Relaxed surfaces of ZnPdLi2 (F-43m)

Miller indices refer to the conventional cell with roughly a = 6.0 Å. A slab's termination, or an adsorbate's site, needn't be the most stable one. Unless it was free, the lattice is the bulk crystal's, which may come from another functional.

A (111) slab (6 Li, 3 Pd and 3 Zn atoms), relaxed in RPBE with the first 4 atoms held:
12
Lattice="4.3798 0 0 -2.1899 3.793 0 0 0 24.1143" pbc="T T F"
Li 2.19 1.264 10.716
Pd 0 0 11.61
Zn 0 2.529 12.504
Li 2.19 1.264 13.398
Li 0 2.529 7.093
Pd 2.19 1.264 8.209
Zn 0 0 8.763
Li 0 2.529 9.792
Li 0 0 14.286
Pd 0 2.529 15.324
Zn 2.19 1.264 15.964
Li 0 0 16.957

A (111) slab with H added as an adsorbate (1 H, 18 Li, 9 Pd and 9 Zn atoms), relaxed in RPBE with the first 24 atoms held:
37
Lattice="0 7.5861 0 -6.5697 3.793 0 0 0 24.1143" pbc="T T F"
Li 0 0 5.907
Li -2.19 3.793 5.907
Li -4.38 7.586 5.907
Zn -2.19 1.264 6.901
Zn -4.38 5.057 6.901
Zn 0 5.057 6.901
Pd -4.38 2.529 7.54
Pd 0 2.529 7.54
Pd -2.19 6.322 7.54
Li 0 0 8.579
Li -2.19 3.793 8.579
Li -4.38 7.586 8.579
Li -2.19 1.264 9.466
Li -4.38 5.057 9.466
Li 0 5.057 9.466
Zn -4.38 2.529 10.36
Zn 0 2.529 10.36
Zn -2.19 6.322 10.36
Pd 0 0 11.254
Pd -2.19 3.793 11.254
Pd -4.38 7.586 11.254
Li -2.19 1.264 12.148
Li -4.38 5.057 12.148
Li 0 5.057 12.148
Li -0.008 2.524 13.108
Li -2.215 6.307 13.088
Li -4.388 10.111 13.108
Zn -2.214 3.806 14.106
Zn -4.38 7.558 14.106
Zn -0.03 7.569 14.081
Pd -0.003 5.031 14.668
Pd -2.214 8.861 14.668
Pd -4.391 5.051 14.796
Li -2.265 6.279 15.825
Li -4.477 2.721 15.911
Li -6.451 6.141 15.911
H -4.805 4.812 16.441

A (111) slab with H added as an adsorbate (1 H, 18 Li, 9 Pd and 9 Zn atoms), relaxed in RPBE with the first 24 atoms held:
37
Lattice="0 7.5861 0 -6.5697 3.793 0 0 0 24.1143" pbc="T T F"
Li -4.38 2.529 5.843
Li 0 2.529 5.843
Li -2.19 6.322 5.843
Pd -2.19 1.264 6.959
Pd -4.38 5.057 6.959
Pd 0 5.057 6.959
Zn 0 0 7.513
Zn -2.19 3.793 7.513
Zn -4.38 7.586 7.513
Li -4.38 2.529 8.542
Li 0 2.529 8.542
Li -2.19 6.322 8.542
Li -2.19 1.264 9.466
Li -4.38 5.057 9.466
Li 0 5.057 9.466
Pd 0 0 10.36
Pd -2.19 3.793 10.36
Pd -4.38 7.586 10.36
Zn -4.38 2.529 11.254
Zn 0 2.529 11.254
Zn -2.19 6.322 11.254
Li -2.19 1.264 12.148
Li -4.38 5.057 12.148
Li 0 5.057 12.148
Li -0.003 0.042 13.025
Li -4.418 7.568 13.025
Li -2.183 3.789 13.06
Pd -2.208 6.345 14.055
Pd -4.409 10.119 14.055
Pd -0.017 2.538 14.319
Zn -4.322 5.024 14.736
Zn -0.021 5.141 14.722
Zn -2.273 8.827 14.722
Li -2.17 3.782 15.742
Li -6.553 3.902 15.75
Li -4.466 7.517 15.75
H -5.783 5.867 15.823
